Relaxed crystal structures

NbSeS (P63mc), relaxed in r2SCAN+rVV10:
{"group": "P6_3mc", "cell": {"a": 3.409, "c": 12.461}, "sites": [["Nb", "2a", 0, 0, 0.25], ["S", "2b", "1/3", "2/3", 0.1292], ["Se", "2b", "1/3", "2/3", 0.3876]]}

ThHSe (P4/nmm), relaxed in r2SCAN+rVV10:
{"group": "P4/nmm", "origin": 2, "cell": {"a": 4.158, "c": 6.268}, "sites": [["Th", "2c", 0.25, 0.25, 0.1996], ["H", "2a", 0.75, 0.25, 0], ["Se", "2c", 0.25, 0.25, 0.6836]]}

ThPSe (I4/mmm), relaxed in r2SCAN+rVV10:
{"group": "I4/mmm", "cell": {"a": 4.073, "c": 16.681}, "sites": [["Th", "4e", 0, 0, 0.1243], ["P", "4c", 0, 0.5, 0], ["Se", "4e", 0, 0, 0.3136]]}

ZrHSe (R-3m), relaxed in r2SCAN:
{"group": "R-3m", "cell": {"a": 3.624, "c": 27.67}, "sites": [["Zr", "6c", 0, 0, 0.3812], ["H", "6c", 0, 0, 0.3075], ["Se", "6c", 0, 0, 0.1068]]}

YTeSe (P4/nmm), relaxed in r2SCAN:
{"group": "P4/nmm", "origin": 2, "cell": {"a": 4.329, "c": 8.458}, "sites": [["Y", "2c", 0.25, 0.25, 0.2916], ["Te", "2a", 0.75, 0.25, 0], ["Se", "2c", 0.25, 0.25, 0.63]]}

AcTeSe (P4/nmm), relaxed in r2SCAN:
{"group": "P4/nmm", "origin": 2, "cell": {"a": 4.534, "c": 9.162}, "sites": [["Ac", "2c", 0.25, 0.25, 0.2907], ["Te", "2a", 0.75, 0.25, 0], ["Se", "2c", 0.25, 0.25, 0.6344]]}

AcTeSe (P4/nmm), relaxed in r2SCAN+rVV10:
{"group": "P4/nmm", "origin": 2, "cell": {"a": 4.503, "c": 9.127}, "sites": [["Ac", "2c", 0.25, 0.25, 0.2916], ["Te", "2a", 0.75, 0.25, 0], ["Se", "2c", 0.25, 0.25, 0.635]]}

YOSe (P4/nmm), relaxed in r2SCAN:
{"group": "P4/nmm", "origin": 2, "cell": {"a": 4.077, "c": 6.708}, "sites": [["Y", "2c", 0.25, 0.25, 0.1546], ["O", "2a", 0.75, 0.25, 0], ["Se", "2b", 0.75, 0.25, 0.5]]}

AcTeSe (P21/c), relaxed in r2SCAN:
{"group": "P2_1/c", "cell": {"a": 9.128, "b": 4.534, "c": 9.184, "beta": 90.08}, "sites": [["Ac", "4e", 0.2094, 0.2266, 0.3737], ["Te", "4e", 0.4991, 0.7056, 0.3775], ["Se", "4e", 0.1342, 0.7434, 0.1254]]}

AcTeSe (Immm), relaxed in r2SCAN+rVV10:
{"group": "Immm", "cell": {"a": 4.571, "b": 15.031, "c": 5.964}, "sites": [["Ac", "4h", 0, 0.1545, 0.5], ["Te", "4j", 0.5, 0, 0.2479], ["Se", "4g", 0, 0.2121, 0]]}

AcTeSe (P4bm), relaxed in r2SCAN+rVV10:
{"group": "P4bm", "cell": {"a": 9.026, "c": 9.113}, "sites": [["Ac", "2a", 0, 0, 0.2916], ["Ac", "2b", 0.5, 0, 0.2906], ["Ac", "4c", 0.2557, 0.7557, 0.7081], ["Te", "8d", 0.2495, 0.013, -0.0002], ["Se", "2a", 0, 0, 0.6352], ["Se", "2b", 0.5, 0, 0.6345], ["Se", "4c", 0.2514, 0.7514, 0.3644]]}
